Relaxed crystal structures

Ba2CuCr2F14 (C2/c), relaxed in r2SCAN+U:
{"group": "C2/c", "cell": {"a": 13.954, "b": 5.148, "c": 14.953, "beta": 91.46}, "sites": [["Ba", "8f", 0.1801, 0.4573, 0.1224], ["Cu", "4a", 0, 0, 0], ["Cr", "8f", 0.1218, 0.4919, 0.3769], ["F", "8f", 0.0034, 0.4476, 0.8383], ["F", "8f", 0.0667, 0.0498, 0.106], ["F", "8f", 0.0753, 0.3176, 0.4801], ["F", "8f", 0.1434, 0.2036, 0.3152], ["F", "8f", 0.1227, 0.2105, 0.9461], ["F", "8f", 0.1789, 0.3232, 0.7853], ["F", "8f", 0.2431, 0.45, 0.4303]]}

ZnCrF5 (C2/c), relaxed in r2SCAN+U:
{"group": "C2/c", "cell": {"a": 8.346, "b": 6.166, "c": 7.328, "beta": 115.73}, "sites": [["Zn", "4e", 0, 0.4771, 0.25], ["Cr", "4a", 0, 0, 0], ["F", "4e", 0, 0.0996, 0.25], ["F", "8f", 0.0303, 0.3, 0.9646], ["F", "8f", 0.2477, 0.052, 0.6367]]}

ZnCrF5 (C2/c), relaxed in r2SCAN+U:
{"group": "C2/c", "cell": {"a": 7.305, "b": 7.368, "c": 7.213, "beta": 119.91}, "sites": [["Cr", "4a", 0, 0, 0], ["Zn", "4b", 0, 0.5, 0], ["F", "4e", 0, 0.072, 0.25], ["F", "8f", 0.3014, 0.9723, 0.1567], ["F", "8f", 0.0262, 0.2503, 0.9568]]}
